Relaxed structures from a DFT study of these cases:
- N in place of one Mo atom 0.1 Å below the Mo/Si-terminated tetragonal MoSi2(110) surface
- N in place of one Mo atom 2.3 Å below the Mo/Si-terminated tetragonal MoSi2(110) surface
- N in place of one Mo atom 4.6 Å below the Mo/Si-terminated tetragonal MoSi2(110) surface

They can include metastable forms, forms that only their symmetry keeps from distorting, and reference structures, such as a clean host or a free molecule. Many lattices were held, and may come from another functional. Learned potentials proposed many of the starting structures, and made any amorphous part.

A slab (17 Mo, 1 N and 36 Si atoms), relaxed in rev-vdW-DF2 with the first 18 atoms held:
54
Lattice="7.8727 0 0 -3.9298 6.8142 0 0 0 24.9" pbc="T T F"
Si -0.647 1.121 5.5
Mo 1.969 1.136 5.5
Si 4.585 1.15 5.5
Mo -1.965 3.407 5.5
Si 0.651 3.421 5.5
Si 3.292 3.393 5.5
Si -3.283 5.693 5.5
Si -0.642 5.664 5.5
Mo 1.974 5.678 5.5
Mo 0 0 7.773
Si 2.616 0.014 7.773
Si -1.318 2.286 7.773
Si 1.322 2.257 7.773
Mo 3.938 2.271 7.773
Si -2.612 4.529 7.773
Mo 0.004 4.543 7.773
Si 2.62 4.557 7.773
Si 1.327 6.8 7.773
Mo 1.96 1.131 10.029
Si 4.588 1.144 10.045
Mo -1.957 3.412 10.026
Si 0.653 3.42 10.047
Si -3.283 5.692 10.045
Mo 1.972 5.684 10.04
Si -0.65 1.127 10.051
Si 3.29 3.394 10.064
Si -0.644 5.671 10.056
Mo 0.005 0.006 12.313
Si 2.642 0.026 12.333
Si 1.324 2.263 12.311
Mo 3.928 2.286 12.264
Si 6.535 2.264 12.314
Si -2.615 4.539 12.289
Mo 0.002 4.542 12.31
Si 2.619 4.557 12.336
Si 5.247 0.001 12.37
Si 3.313 3.345 14.54
Mo -1.96 3.419 14.501
Mo 1.984 1.133 14.571
Si 7.192 1.104 14.599
Si 0.634 3.404 14.591
Mo 1.988 5.629 14.611
Si -3.266 5.697 14.563
Si -0.606 5.698 14.596
Si 4.574 1.241 15.099
Si 5.237 4.519 16.73
Si 1.22 2.217 16.799
Si 6.486 2.243 16.794
Si 2.647 4.397 16.82
Mo -0.099 4.512 16.763
Mo -3.889 6.789 16.767
N 4.915 1.35 16.946
Si -1.423 6.679 16.852
Si 1.471 6.477 17.168

A slab (17 Mo, 1 N and 36 Si atoms), relaxed in rev-vdW-DF2 with the first 18 atoms held:
54
Lattice="7.8727 0 0 -3.9298 6.8142 0 0 0 24.9" pbc="T T F"
Si -0.647 1.121 5.5
Mo 1.969 1.136 5.5
Si 4.585 1.15 5.5
Mo -1.965 3.407 5.5
Si 0.651 3.421 5.5
Si 3.292 3.393 5.5
Si -3.283 5.693 5.5
Si -0.642 5.664 5.5
Mo 1.974 5.678 5.5
Mo 0 0 7.773
Si 2.616 0.014 7.773
Si -1.318 2.286 7.773
Si 1.322 2.257 7.773
Mo 3.938 2.271 7.773
Si -2.612 4.529 7.773
Mo 0.004 4.543 7.773
Si 2.62 4.557 7.773
Si 1.327 6.8 7.773
Mo 1.965 1.134 10.036
Si 7.224 1.123 10.044
Mo -1.961 3.409 10.034
Si 0.652 3.419 10.046
Si 3.29 3.394 10.047
Si -3.283 5.691 10.048
Si -0.643 5.665 10.044
Mo 1.973 5.677 10.046
Si 4.586 1.148 10.052
Mo 0.005 0.003 12.315
Si 2.626 0.01 12.303
Si 1.328 2.268 12.311
Mo 3.942 2.268 12.3
Si 6.55 2.275 12.307
Mo -0.002 4.537 12.315
Si 2.627 4.548 12.347
Si 5.251 4.527 12.307
Si 1.324 6.805 12.342
Si -0.63 1.141 14.603
Mo 1.983 1.135 14.552
Si 4.57 1.169 14.612
Si 0.661 3.43 14.594
Mo 5.89 3.39 14.567
Si -0.651 5.656 14.588
Mo 1.969 5.689 14.614
Si 4.593 5.68 14.57
Si 3.302 3.365 14.691
Mo 0.034 0.04 16.74
Si 2.555 0.01 16.805
Si 1.309 2.263 16.832
Si -1.269 2.414 16.844
Si -2.577 4.625 16.813
Mo -0.037 4.557 16.751
Si 2.624 4.487 16.901
Si 1.338 6.581 16.97
N 6.184 1 17.732

A slab (17 Mo, 1 N and 36 Si atoms), relaxed in rev-vdW-DF2 with the first 18 atoms held:
54
Lattice="7.8727 0 0 -3.9298 6.8142 0 0 0 24.9" pbc="T T F"
Si -0.647 1.121 5.5
Mo 1.969 1.136 5.5
Si 4.585 1.15 5.5
Mo -1.965 3.407 5.5
Si 0.651 3.421 5.5
Si 3.292 3.393 5.5
Si -3.283 5.693 5.5
Si -0.642 5.664 5.5
Mo 1.974 5.678 5.5
Mo 0 0 7.773
Si 2.616 0.014 7.773
Si -1.318 2.286 7.773
Si 1.322 2.257 7.773
Mo 3.938 2.271 7.773
Si -2.612 4.529 7.773
Mo 0.004 4.543 7.773
Si 2.62 4.557 7.773
Si 1.327 6.8 7.773
Mo 1.97 1.129 10.041
Si 4.589 1.146 10.041
Si 0.653 3.413 10.036
Mo 5.908 3.401 10.019
Si -0.652 5.663 10.048
Mo 1.979 5.676 10.033
Si 7.219 1.127 10.051
Si 3.296 3.399 10.051
Si -3.282 5.69 10.074
Mo 7.834 0.034 12.329
Mo 3.91 2.249 12.3
Si 1.302 2.272 12.307
Si 6.535 2.299 12.311
Mo 0.049 4.547 12.262
Si 2.662 4.556 12.317
Si -1.334 6.791 12.329
Si 1.302 6.81 12.312
Si 5.294 4.466 12.453
N -2.344 4.543 14.332
Mo 1.904 1.17 14.564
Si 4.52 1.161 14.578
Si 0.605 3.447 14.594
Si 3.142 3.354 14.601
Si -0.742 5.627 14.588
Mo 1.928 5.7 14.571
Si 4.399 5.86 14.646
Si 7.166 1.186 14.714
Si 5.928 3.253 15.498
Mo 3.948 2.318 16.742
Si 2.633 0.039 16.836
Mo -0.098 4.496 16.785
Mo 3.932 6.752 16.839
Si 1.296 2.229 16.902
Si 2.499 4.538 16.895
Si 1.297 6.782 16.884
Si 6.656 2.069 17.551

A slab (17 Mo, 1 N and 36 Si atoms), relaxed in rev-vdW-DF2 with the first 18 atoms held:
54
Lattice="7.8727 0 0 -3.9298 6.8142 0 0 0 24.9" pbc="T T F"
Si -0.647 1.121 5.5
Mo 1.969 1.136 5.5
Si 4.585 1.15 5.5
Mo -1.965 3.407 5.5
Si 0.651 3.421 5.5
Si 3.292 3.393 5.5
Si -3.283 5.693 5.5
Si -0.642 5.664 5.5
Mo 1.974 5.678 5.5
Mo 0 0 7.773
Si 2.616 0.014 7.773
Si -1.318 2.286 7.773
Si 1.322 2.257 7.773
Mo 3.938 2.271 7.773
Si -2.612 4.529 7.773
Mo 0.004 4.543 7.773
Si 2.62 4.557 7.773
Si 1.327 6.8 7.773
Mo 1.974 1.134 10.04
Si 4.596 1.142 10.033
Mo -1.963 3.409 10.02
Si 0.651 3.412 10.041
Si 3.298 3.402 10.037
Mo 1.972 5.674 10.042
Si -0.645 1.123 10.057
Si -3.277 5.687 10.082
Si -0.655 5.661 10.05
Mo -0.009 0.031 12.338
Si -1.33 2.321 12.276
Si 1.317 2.271 12.328
Mo 3.932 2.258 12.266
Mo 0.015 4.538 12.305
Si 2.638 4.548 12.297
Si -1.304 6.813 12.322
Si 1.322 6.804 12.327
Si -2.58 4.476 12.457
Si 4.646 1.124 14.504
Si 3.337 3.388 14.537
Mo 1.962 1.126 14.57
Si 0.721 3.446 14.62
Si -0.668 5.544 14.623
Si -3.238 5.639 14.621
Mo 2.013 5.64 14.556
Si 7.3 0.971 14.684
N 6.038 2.24 15.092
Mo 4.12 2.287 16.619
Si -1.189 2.279 16.825
Si -2.494 4.54 16.815
Mo 0.092 4.53 16.776
Mo -3.825 6.756 16.831
Si 2.729 0.055 16.885
Si 2.718 4.516 16.872
Si 1.421 6.732 16.887
Si 1.471 2.224 16.959

A slab (17 Mo, 1 N and 36 Si atoms), relaxed in rev-vdW-DF2 with the first 18 atoms held:
54
Lattice="7.8727 0 0 -3.9298 6.8142 0 0 0 24.9" pbc="T T F"
Si -0.647 1.121 5.5
Mo 1.969 1.136 5.5
Si 4.585 1.15 5.5
Mo -1.965 3.407 5.5
Si 0.651 3.421 5.5
Si 3.292 3.393 5.5
Si -3.283 5.693 5.5
Si -0.642 5.664 5.5
Mo 1.974 5.678 5.5
Mo 0 0 7.773
Si 2.616 0.014 7.773
Si -1.318 2.286 7.773
Si 1.322 2.257 7.773
Mo 3.938 2.271 7.773
Si -2.612 4.529 7.773
Mo 0.004 4.543 7.773
Si 2.62 4.557 7.773
Si 1.327 6.8 7.773
Mo 1.977 1.14 10.039
Si 4.594 1.15 10.04
Mo -1.965 3.407 10.032
Si 0.646 3.413 10.041
Si 3.296 3.401 10.041
Si -0.652 5.664 10.041
Mo 1.966 5.674 10.039
Si -0.652 1.131 10.065
Si -3.278 5.683 10.065
Mo 0 0 12.286
Si 2.628 0.003 12.312
Si 1.319 2.274 12.311
Mo 3.933 2.268 12.302
Mo 0.009 4.546 12.303
Si 2.624 4.541 12.311
Si 1.314 6.811 12.311
Si -1.338 2.319 12.383
Si -2.593 4.495 12.384
Si 7.237 1.097 14.531
Si 4.577 5.711 14.536
Mo 1.938 1.119 14.552
Si 4.597 1.191 14.601
Si 0.609 3.431 14.601
Si 3.334 3.384 14.601
Si -0.656 5.624 14.601
Mo 2.003 5.696 14.552
Mo 0 0.004 16.733
Si -1.188 2.118 16.73
Mo 3.991 2.302 16.742
Mo -0.046 4.515 16.74
Si -2.704 4.735 16.755
Si 2.637 0.076 16.884
Si 1.384 2.244 16.886
Si 2.57 4.577 16.879
Si 1.321 6.751 16.879
N 5.885 3.397 17.581

A slab (17 Mo, 1 N and 36 Si atoms), relaxed in rev-vdW-DF2 with the first 18 atoms held:
54
Lattice="7.8727 0 0 -3.9298 6.8142 0 0 0 24.9" pbc="T T F"
Si -0.647 1.121 5.5
Mo 1.969 1.136 5.5
Si 4.585 1.15 5.5
Mo -1.965 3.407 5.5
Si 0.651 3.421 5.5
Si 3.292 3.393 5.5
Si -3.283 5.693 5.5
Si -0.642 5.664 5.5
Mo 1.974 5.678 5.5
Mo 0 0 7.773
Si 2.616 0.014 7.773
Si -1.318 2.286 7.773
Si 1.322 2.257 7.773
Mo 3.938 2.271 7.773
Si -2.612 4.529 7.773
Mo 0.004 4.543 7.773
Si 2.62 4.557 7.773
Si 1.327 6.8 7.773
Mo 1.94 1.104 10.003
Mo -1.923 3.416 10.003
Mo 1.945 5.729 10.001
Si -0.645 1.145 10.055
Si 4.574 1.17 10.087
Si 0.688 3.407 10.073
Si -0.663 5.674 10.055
Si 4.584 5.654 10.073
Si 3.306 3.37 10.157
N 3.327 3.333 12.046
Mo 7.833 0.005 12.311
Si 5.167 0.144 12.32
Si -1.237 2.32 12.31
Si 1.718 2.31 12.317
Si 5.018 4.212 12.318
Mo 0.022 4.581 12.311
Si 2.455 4.846 12.31
Si -1.382 6.777 12.309
Si -0.635 1.132 14.594
Mo 1.973 1.136 14.591
Si 4.554 1.207 14.565
Si 0.656 3.412 14.565
Mo 5.908 3.405 14.591
Si -3.275 5.685 14.565
Si -0.654 5.661 14.594
Mo 1.966 5.695 14.581
Si 3.307 3.369 14.738
Mo 0.015 0.004 16.763
Mo -0.004 4.534 16.763
Si 1.33 6.799 16.81
Si 2.613 0.006 16.869
Si 1.332 2.247 16.87
Si -1.306 2.286 16.87
Mo 3.949 2.258 16.854
Si -2.604 4.518 16.87
Si 2.601 4.594 16.885
